Relaxed structures from a DFT study of the asymmetric 64° grain boundary (-1 -3 5)/(-2 0 1) in MnP-type NiSi

They can include metastable forms and reference structures, such as a clean host or a free molecule. Learned potentials proposed many of the starting structures, and made any amorphous part.

A form of the boundary (170 Ni and 170 Si atoms), relaxed in r2SCAN:
340
Lattice="10.0638 0 -0.0033 -0.0565 12.1828 -0.0046 -3.8148 4.4877 33.1475" pbc="T T T"
Si 8.399 5.104 0.005
Si 1.598 7.066 -0.004
Si 1.262 0.354 0.117
Ni 3.884 6.84 0.156
Ni 4.808 9.328 0.264
Ni 2.522 10.675 0.52
Ni 3.49 1.004 0.568
Si 6.125 7.459 0.645
Si 5.774 0.779 0.776
Si 9.059 2.697 0.846
Ni 1.285 2.482 0.941
Si 8.645 8.162 0.908
Ni 2.195 4.985 0.999
Ni -0.102 6.321 1.333
Si 3.531 3.141 1.367
Ni 0.812 8.804 1.359
Si 3.105 8.593 1.569
Si 6.371 10.542 1.623
Si 6.058 3.813 1.662
Ni 8.651 10.294 1.687
Ni 9.667 0.603 1.81
Ni 7.355 1.959 2.136
Si 0.837 10.92 2.126
Ni 8.273 4.431 2.228
Si 0.517 4.253 2.353
Si 3.748 6.177 2.362
Si 3.37 11.678 2.425
Ni 6.042 5.941 2.483
Ni 6.975 8.432 2.551
Ni 4.668 9.822 2.907
Si 8.265 6.54 3.01
Ni 5.598 12.312 2.988
Si 7.928 12.091 3.142
Ni 3.39 1.642 3.167
Si 1.11 1.867 3.166
Si 0.723 7.283 3.247
Ni 4.378 4.105 3.276
Ni 2.052 5.482 3.675
Si 5.663 2.24 3.759
Si 5.277 7.731 3.819
Ni 2.985 7.912 3.802
Si 8.484 9.615 3.889
Ni 0.728 9.401 3.95
Ni 1.647 11.919 3.987
Si 8.218 2.883 4.105
Si 2.956 10.049 4.523
Ni -0.483 1.104 4.622
Ni 0.439 3.594 4.577
Si 2.803 3.452 4.738
Si 5.917 5.318 4.711
Ni 8.224 5.011 4.937
Ni 9.067 7.534 4.894
Si 5.475 10.84 4.864
Si 3.257 0.922 5.325
Si 0.353 5.732 5.347
Ni 6.779 8.944 5.253
Ni 7.775 11.35 5.286
Si 0.001 11.067 5.352
Ni 6.426 3.203 5.71
Si 2.846 6.447 5.714
Ni 5.453 12.945 5.668
Ni 5.028 7.21 5.994
Si 7.766 1.233 6.198
Ni 4.341 4.756 6.215
Si 7.303 6.83 6.209
Si 0.594 8.713 6.174
Ni 3.688 11.083 6.423
Ni 1.381 12.486 6.421
Si 0.526 2.4 6.58
Ni 1.818 4.402 6.641
Ni 2.921 8.626 6.552
Si 4.257 2.579 6.798
Si 5.142 9.375 6.932
Si 8.374 3.896 6.986
Si 7.774 9.88 7.21
Ni 1.154 6.821 7.265
Ni -0.851 11.654 7.39
Ni 8.937 7.867 7.518
Si 1.726 10.45 7.488
Si 5.984 4.103 7.804
Ni 6.189 1.734 7.91
Ni 2.395 2.051 8.004
Ni 8.862 1.895 8.074
Si 4.964 6.232 8.126
Si 4.054 12.627 8.103
Si -0.573 5.701 8.36
Ni 7.236 6.135 8.434
Si 7.345 12.089 8.65
Si 0.676 12.843 8.594
Si 2.084 5.351 8.709
Ni 3.89 4.052 8.787
Ni 6.152 10.117 8.822
Ni 0.459 3.701 8.876
Si 3.607 8.118 8.872
Si 0.483 8.408 9.031
Ni 3.706 10.447 8.981
Ni 7.688 3.797 9.144
Si 7.359 8.286 9.095
Ni 0.646 10.645 9.407
Ni 5.451 12.456 9.935
Si 5.696 2.691 9.98
Ni 2.435 12.54 10.025
Si 2.333 2.73 10.122
Ni -1.018 12.47 10.098
Ni 5.623 7.074 10.239
Si -0.987 2.534 10.328
Ni -1.124 7.027 10.308
Ni 2.061 7.055 10.252
Si 3.911 5.594 10.553
Si 0.48 5.41 10.657
Si 7.27 5.468 10.688
Si -1.114 10.411 10.948
Si 2.299 10.444 10.915
Si 5.472 10.408 10.953
Ni 3.845 8.82 11.108
Ni 7.265 8.922 11.232
Ni 0.568 8.889 11.279
Ni 4.034 3.474 11.447
Si 0.69 13.21 11.445
Si 7.228 13.16 11.357
Si 3.978 13.342 11.427
Ni 0.679 3.385 11.6
Ni 7.277 3.352 11.562
Ni 2.285 5.339 12.3
Ni 5.588 5.348 12.281
Ni -1.117 5.305 12.36
Si 2.246 7.674 12.447
Si 5.576 7.694 12.413
Si -1.127 7.674 12.468
Ni -1.108 12.047 12.639
Ni 2.301 12.048 12.635
Ni 5.584 12.04 12.609
Si 3.926 10.453 12.94
Si 7.269 10.511 12.929
Si 0.578 10.519 12.958
Si -1.073 3.223 13.24
Si 2.348 3.266 13.23
Si 5.634 3.29 13.243
Ni 0.592 13.901 13.599
Ni 3.945 13.901 13.59
Ni 7.241 13.889 13.55
Si 0.588 6.067 13.715
Si 3.939 6.086 13.72
Si 7.259 6.081 13.713
Ni 0.569 8.426 13.845
Ni 7.255 8.43 13.843
Ni 3.928 8.412 13.865
Ni -1.126 10.363 14.646
Ni 5.601 10.348 14.652
Ni 2.25 10.35 14.653
Si -1.125 12.727 14.78
Si 2.257 12.708 14.793
Si 5.59 12.692 14.79
Ni -1.093 4.878 14.931
Ni 2.269 4.89 14.937
Ni 5.622 4.898 14.953
Si 3.958 3.35 15.279
Si 7.291 3.341 15.277
Si 0.599 3.352 15.272
Si -1.111 8.288 15.535
Si 2.249 8.275 15.549
Si 5.611 8.28 15.563
Ni 0.57 6.742 15.882
Ni 3.934 6.744 15.898
Ni 7.285 6.744 15.886
Si 0.56 11.099 16.028
Si 3.928 11.098 16.048
Si 7.279 11.102 16.053
Ni 0.562 13.454 16.165
Ni 3.916 13.454 16.187
Ni 7.26 13.453 16.179
Ni -1.079 3.205 16.969
Ni 2.266 3.204 16.961
Ni 5.619 3.204 16.983
Si -1.097 5.556 17.095
Si 2.254 5.56 17.1
Si 5.621 5.559 17.12
Ni 2.248 9.914 17.25
Ni -1.104 9.914 17.262
Ni 5.611 9.916 17.266
Si 0.57 8.378 17.585
Si 3.932 8.382 17.599
Si 7.293 8.369 17.613
Si -1.11 13.316 17.871
Si 2.223 13.308 17.869
Si 5.582 13.306 17.876
Ni 0.559 11.76 18.195
Ni 3.913 11.768 18.211
Ni 7.274 11.78 18.217
Si 7.306 3.931 18.368
Si 0.592 3.966 18.358
Si 3.924 3.95 18.355
Ni 0.581 6.31 18.496
Ni 3.931 6.308 18.495
Ni 7.307 6.295 18.502
Ni -1.073 8.227 19.305
Ni 2.254 8.246 19.283
Ni 5.612 8.231 19.303
Si -1.077 10.576 19.435
Si 2.243 10.572 19.428
Si 5.593 10.591 19.433
Ni 5.59 2.757 19.549
Ni -1.059 2.769 19.598
Ni 2.236 2.757 19.558
Si 0.547 13.368 19.905
Si 3.834 13.392 19.918
Si 7.255 13.435 19.908
Si -1.088 6.147 20.219
Si 5.604 6.138 20.19
Si 2.255 6.205 20.208
Ni 0.598 4.618 20.539
Ni 3.88 4.609 20.513
Ni 7.29 4.61 20.509
Si 0.606 8.964 20.735
Si 3.936 8.984 20.701
Si 7.309 8.984 20.68
Ni 3.896 11.319 20.848
Ni 7.298 11.353 20.788
Ni 0.593 11.31 20.867
Ni 5.503 13.273 21.547
Ni -1.096 13.305 21.586
Si 2.203 3.316 21.721
Si 5.492 3.448 21.703
Ni 2.147 13.184 21.701
Si -1.047 3.498 21.791
Ni -1.083 7.736 21.916
Ni 5.613 7.769 21.869
Ni 2.337 7.838 22.04
Si 0.71 6.25 22.195
Si 3.883 6.213 22.233
Si 7.295 6.247 22.2
Si -1.089 11.19 22.46
Si 5.702 11.248 22.491
Si 2.271 11.064 22.595
Ni 7.305 9.63 22.84
Si 7.168 14.124 22.82
Ni 0.558 9.584 22.909
Ni 4.12 9.603 22.896
Ni 7.2 4.188 23.05
Si 3.849 13.928 23.026
Ni 3.747 4.118 23.123
Ni 0.731 4.202 23.213
Si 0.486 13.967 23.168
Ni 5.535 6.012 23.741
Ni -1.506 12.861 24.004
Si 5.699 8.249 24.117
Si -1.177 8.372 24.053
Ni 2.476 6.211 24.167
Ni 0.029 6.541 24.326
Si 2.575 8.54 24.276
Ni 5.722 12.956 24.272
Si 4.098 11.307 24.439
Ni 2.291 12.606 24.361
Si -1.164 4.569 24.498
Si 5.506 3.814 24.554
Ni -1.054 10.522 24.714
Si 6.754 10.957 24.788
Si 2.128 4.031 25.045
Si 1.218 10.426 25.021
Ni 3.787 14.607 25.144
Ni -2.68 14.763 25.074
Ni -0.007 14.924 25.238
Si 0.197 12.555 25.344
Ni -2.755 8.791 25.63
Si 4.456 6.207 25.66
Ni 7.033 5.004 25.758
Si -1.593 6.778 25.938
Ni 5.028 9.837 25.883
Si 1.039 7.283 26.216
Si -2.193 12.762 26.162
Si 1.925 14.079 26.35
Ni 4.364 12.256 26.507
Ni 3.261 8.032 26.596
Si 5.656 14.258 26.568
Ni 4.8 4.172 26.726
Ni 2.494 5.575 26.725
Si -1.122 9.828 26.939
Ni 1.841 11.902 26.933
Si -1.584 15.424 26.95
Si 5.587 7.945 26.974
Ni 1.153 9.448 27.154
Si 3.335 10.211 27.433
Ni -0.245 13.455 27.438
Ni 0.672 15.895 27.475
Si 6.18 5.591 27.796
Si 5.829 10.926 27.8
Si 2.924 15.736 27.823
Ni -1.593 5.308 27.862
Ni -0.598 7.714 27.895
Ni -2.043 11.647 28.211
Si 0.707 5.818 28.284
Ni -2.885 9.123 28.254
Si 0.264 11.34 28.437
Si 3.379 13.206 28.41
Ni 6.664 15.554 28.526
Si 3.225 6.608 28.625
Ni 5.743 13.064 28.571
Si -2.036 13.775 29.043
Ni 4.535 4.738 29.16
Ni 5.453 7.257 29.198
Si -2.302 7.043 29.259
Ni 3.197 8.746 29.346
Si 0.904 8.926 29.329
Si 0.519 14.418 29.389
Ni 4.13 11.176 29.473
Si 5.459 9.374 29.901
Ni 1.803 12.553 29.872
Si -1.747 4.567 30.006
Si 5.072 14.791 29.982
Ni 2.792 15.016 29.981
Si -2.083 10.117 30.138
Ni 0.583 4.345 30.16
Ni 1.514 6.835 30.241
Ni -0.794 8.226 30.597
Si 2.812 4.98 30.723
Ni 0.139 10.716 30.665
Si 2.433 10.481 30.786
Si 5.665 12.405 30.795
Ni -2.091 12.227 30.92
Si 5.345 5.737 31.022
Ni -1.174 14.698 31.012
Ni -3.485 16.055 31.338
Si -0.189 6.116 31.525
Ni -2.469 6.364 31.461
Si 0.124 12.845 31.486
Si 3.077 8.065 31.579
Ni 5.37 7.853 31.789
Ni 6.283 10.337 31.815
Si 2.651 13.517 31.781
Ni 3.987 11.673 32.149
Si -2.463 8.496 32.24
Ni 4.897 14.176 32.207
Si -2.878 13.96 32.302
Si 0.408 15.879 32.372
Si 0.056 9.199 32.503
Ni 3.659 5.982 32.628
Ni 2.691 15.654 32.58
Ni 1.373 7.33 32.884
Ni 2.297 9.818 32.992
Si 4.92 16.304 33.031

A form of the boundary (160 Ni and 160 Si atoms), relaxed in r2SCAN:
320
Lattice="10.0638 0 -0.0006 -0.0565 12.1828 -0.0088 -0.1281 -0.5642 31.4232" pbc="T T T"
Si 8.376 11.202 0.002
Ni 3.923 0.748 0.127
Si 1.234 6.447 0.11
Ni 4.845 3.235 0.222
Ni 2.556 4.597 0.525
Ni 3.47 7.096 0.601
Si 6.157 1.372 0.666
Si 5.756 6.854 0.757
Si 9.018 8.776 0.8
Si 8.68 2.068 0.921
Ni 1.248 8.573 0.883
Ni 2.18 11.074 0.97
Ni 9.995 0.233 1.313
Ni 0.864 2.73 1.38
Si 3.489 9.224 1.393
Si 3.153 2.506 1.522
Si 6.429 4.414 1.576
Ni 8.715 4.192 1.7
Si 6.03 9.896 1.686
Ni 9.634 6.699 1.776
Ni 7.331 8.042 2.12
Si 0.896 4.859 2.18
Ni 8.263 10.521 2.217
Si 3.816 0.081 2.33
Si 0.485 10.32 2.269
Si 3.432 5.571 2.434
Ni 6.039 12.012 2.506
Ni 7.031 2.321 2.579
Ni 4.727 3.712 2.883
Si 8.313 0.438 3.042
Ni 5.66 6.197 2.954
Si 7.952 5.952 3.091
Si 1.131 7.92 3.099
Si 0.775 1.207 3.215
Ni 3.416 7.707 3.211
Ni 4.355 10.179 3.31
Ni 2.035 11.536 3.581
Ni 3.038 1.838 3.72
Si 5.635 8.296 3.785
Si 5.328 1.609 3.863
Si 8.585 3.518 3.908
Ni 0.817 3.318 3.99
Ni 1.775 5.84 4.07
Si 8.148 8.996 4.065
Si 3.05 3.961 4.513
Ni 9.525 7.181 4.459
Ni 0.338 9.647 4.461
Si 2.661 9.506 4.627
Si 5.609 4.722 4.81
Si 5.91 11.346 4.755
Ni 9.142 1.43 4.936
Ni 8.204 11.092 4.997
Ni 6.894 2.814 5.245
Si 0.376 11.792 5.193
Si 0.064 5.083 5.318
Ni 7.857 5.297 5.278
Si 3.387 7.078 5.41
Si 2.904 0.283 5.543
Ni 6.482 9.262 5.681
Ni 5.641 6.811 5.751
Ni 5.136 0.945 6.007
Ni 4.207 10.682 6.128
Si 0.563 2.717 6.234
Si 7.918 7.399 6.19
Si 7.447 0.745 6.346
Ni 2.9 2.437 6.351
Ni 3.853 4.931 6.428
Si 0.294 8.171 6.396
Ni 1.641 6.337 6.607
Si 5.195 3.132 6.748
Ni 2.495 8.872 6.815
Ni 0.193 10.347 6.955
Ni 1.104 0.672 7.095
Si 4.751 8.673 7.1
Si 7.927 10.239 7.204
Si 7.7 3.762 7.258
Ni 9.804 4.546 7.451
Si 2.051 4.168 7.676
Si 2.365 11.019 7.714
Ni 9.046 1.896 7.816
Si 5.177 6.162 7.941
Ni 6.606 7.868 8.007
Ni 9.029 8.134 8.216
Si 5.098 11.511 8.191
Si 2.964 1.114 8.406
Ni 5.265 1.571 8.384
Si 2.911 7.262 8.426
Ni 7.321 0.084 8.566
Si 7.796 5.905 8.613
Si 0.518 6.461 8.578
Si 9.548 11.836 8.585
Ni 5.95 4.118 8.745
Ni 3.792 9.75 9.043
Ni 3.606 5.07 9.081
Si 0.794 2.097 9.333
Ni 7.488 9.897 9.324
Ni 0.834 9.975 9.252
Si 7.318 2.295 9.377
Si 4.137 2.943 9.671
Ni 0.872 4.39 9.653
Si 5.771 8.639 10.111
Ni 5.869 6.273 10.211
Ni 9.2 6.358 10.367
Ni 2.175 6.474 10.417
Si 9.13 8.766 10.405
Ni 9.093 0.96 10.508
Si 2.341 8.743 10.501
Ni 5.8 0.928 10.67
Ni 2.505 1.076 10.665
Si 4.043 11.557 10.709
Si 0.758 11.672 10.827
Si 7.37 11.541 10.877
Si 5.86 4.197 11.173
Si 2.508 4.33 11.218
Si 9.182 4.295 11.237
Si 4.126 7.069 11.548
Ni 0.779 2.77 11.581
Ni 7.564 2.752 11.578
Si 7.462 7.112 11.644
Ni 4.167 9.455 11.662
Ni 4.126 2.766 11.798
Si 0.653 7.231 11.813
Ni 7.346 9.449 11.779
Ni 0.69 9.582 11.817
Ni 2.43 11.432 12.568
Ni 5.708 11.408 12.572
Ni 9.079 11.422 12.564
Si 9.171 1.532 12.739
Si 2.445 1.574 12.849
Si 5.827 1.557 12.805
Ni 2.423 5.946 12.919
Ni 5.804 5.914 12.86
Ni 9.115 5.939 12.956
Si 7.465 4.37 13.224
Si 0.747 4.403 13.265
Si 4.12 4.433 13.297
Si 2.446 9.339 13.435
Si 5.741 9.336 13.479
Si 9.085 9.356 13.492
Ni 4.106 7.77 13.76
Ni 7.429 7.795 13.822
Ni 0.73 7.825 13.915
Si 0.775 -0.053 13.987
Si 7.469 -0.055 14.007
Si 4.127 -0.034 14.025
Ni 0.75 2.318 14.16
Ni 4.143 2.321 14.232
Ni 7.494 2.302 14.169
Ni 9.124 4.249 14.945
Ni 5.795 4.258 14.949
Ni 2.44 4.25 14.959
Si 5.762 6.603 15.037
Si 2.433 6.614 15.061
Si 9.119 6.611 15.093
Ni 2.399 10.96 15.214
Ni 5.744 10.956 15.207
Ni 9.107 10.979 15.224
Si 4.06 9.393 15.499
Si 7.438 9.421 15.536
Si 0.721 9.439 15.558
Si 2.441 2.198 15.877
Si 5.82 2.226 15.915
Si 9.159 2.179 15.856
Ni 0.772 0.64 16.19
Ni 4.135 0.663 16.207
Ni 7.48 0.659 16.2
Si 0.76 5.008 16.321
Si 4.117 5.016 16.376
Si 7.446 5.004 16.353
Ni 0.755 7.37 16.469
Ni 4.084 7.361 16.465
Ni 7.439 7.368 16.455
Ni 2.385 9.316 17.245
Ni 5.736 9.298 17.182
Ni 9.129 9.301 17.254
Si 2.41 11.673 17.406
Si 5.752 11.652 17.388
Si 9.104 11.672 17.427
Ni 9.149 3.793 17.498
Ni 2.45 3.824 17.592
Ni 5.773 3.849 17.653
Si 0.794 2.262 17.922
Si 4.139 2.283 17.935
Si 7.433 2.28 17.979
Si 5.759 7.185 18.117
Si 9.132 7.216 18.149
Si 2.414 7.249 18.189
Ni 0.765 5.679 18.458
Ni 7.456 5.673 18.495
Ni 4.075 5.704 18.553
Si 7.434 10.045 18.564
Si 4.052 10.061 18.609
Si 0.708 10.087 18.675
Ni 0.8 0.196 18.85
Ni 4.171 0.211 18.842
Ni 7.449 0.186 18.846
Ni 9.189 2.037 19.596
Ni 2.534 2.17 19.635
Si 9.226 4.388 19.601
Ni 5.754 8.853 19.615
Ni 5.712 2.164 19.751
Si 2.418 4.507 19.77
Ni 9.101 8.849 19.832
Ni 2.315 8.867 19.836
Si 5.753 4.55 19.865
Si 0.697 7.324 20.177
Si 7.371 7.289 20.196
Si 4.019 7.421 20.24
Si 2.509 0.078 20.537
Si 9.121 -0.053 20.586
Si 5.837 0.061 20.704
Ni 7.374 10.542 20.749
Ni 4.079 10.691 20.743
Si 7.538 2.876 20.912
Ni 0.786 10.658 20.906
Si 0.749 2.852 21.009
Ni 7.704 5.145 20.997
Ni 0.679 5.261 21.047
Ni 4.01 5.345 21.203
Si 4.108 2.979 21.302
Si 5.743 8.676 21.742
Ni 9.007 7.229 21.761
Si 2.561 9.323 22.036
Ni 2.391 1.721 22.09
Si 9.086 9.521 22.081
Ni 9.045 1.644 22.162
Ni 6.273 6.549 22.333
Ni 6.087 1.869 22.371
Ni 3.929 7.501 22.669
Si 0.331 -0.218 22.828
Si 9.361 5.158 22.836
Si 2.083 5.714 22.801
Ni 2.558 11.534 22.848
Si 6.968 4.356 22.988
Ni 4.614 10.048 23.03
Si 6.916 10.504 23.008
Si 4.781 0.107 23.222
Ni 0.85 3.485 23.198
Ni 3.273 3.751 23.407
Si 4.702 5.457 23.473
Ni 0.833 9.722 23.597
Si 7.514 0.6 23.699
Si 7.828 7.45 23.737
Ni 0.075 7.072 23.963
Si 1.952 1.38 24.21
Si 2.179 7.857 24.155
Si 5.128 2.946 24.314
Ni 8.775 10.947 24.318
Ni 9.686 1.272 24.459
Ni 7.384 2.747 24.599
Si 4.684 8.487 24.666
Ni 8.238 5.281 24.807
Si 9.585 3.448 25.017
Ni 6.026 6.687 24.986
Ni 6.979 9.182 25.063
Si 2.433 10.874 25.068
Si 1.961 4.22 25.224
Si 9.316 8.902 25.18
Ni 5.673 0.937 25.285
Ni 4.744 10.673 25.406
Ni 3.398 2.357 25.732
Ni 4.238 4.808 25.663
Si 6.975 11.336 25.871
Si 6.493 4.54 26.004
Ni 2.022 6.322 26.136
Si 9.815 6.535 26.095
Si 9.503 -0.174 26.22
Ni 2.985 8.804 26.169
Ni 1.675 0.527 26.417
Ni 0.738 10.189 26.478
Si 4.27 6.897 26.604
Si 3.97 0.272 26.659
Si 7.218 2.113 26.787
Si 6.829 7.658 26.901
Ni 9.541 1.972 26.953
Ni 0.354 4.438 26.954
Si 1.731 2.622 27.349
Ni 8.104 5.779 27.344
Ni 9.062 8.3 27.424
Si 1.294 8.101 27.506
Si 4.244 3.322 27.629
Si 4.551 10.01 27.551
Ni 6.841 9.781 27.694
Ni 7.844 0.083 27.832
Ni 5.524 1.439 28.104
Ni 6.463 3.912 28.203
Si 9.104 10.412 28.199
Si 8.748 3.699 28.315
Si 1.928 5.666 28.323
Si 1.566 11.181 28.372
Ni 4.219 5.422 28.46
Ni 5.152 7.906 28.531
Ni 2.848 9.298 28.835
Ni 3.84 -0.393 28.908
Si 6.447 6.048 28.98
Si 9.394 1.299 29.145
Si 6.063 11.538 29.084
Ni 1.617 1.098 29.197
Si 8.983 6.76 29.234
Ni 2.549 3.577 29.293
Ni 0.245 4.92 29.638
Si 3.849 1.722 29.728
Ni 1.164 7.427 29.714
Si 3.45 7.205 29.837
Si 6.726 9.113 29.892
Si 6.39 2.395 30.021
Ni 9.015 8.888 30.034
Ni -0.116 11.386 30.1
Ni 7.699 0.544 30.443
Ni 8.632 3.045 30.531
Si 1.199 9.551 30.492
Si 0.861 2.842 30.613
Si 4.123 4.764 30.656
Si 3.723 10.247 30.748
Ni 6.409 4.523 30.813
Ni 7.323 7.022 30.889
Ni 5.034 8.384 31.192
Si 8.645 5.172 31.304
Ni 5.956 10.87 31.287
Si 1.503 0.416 31.411
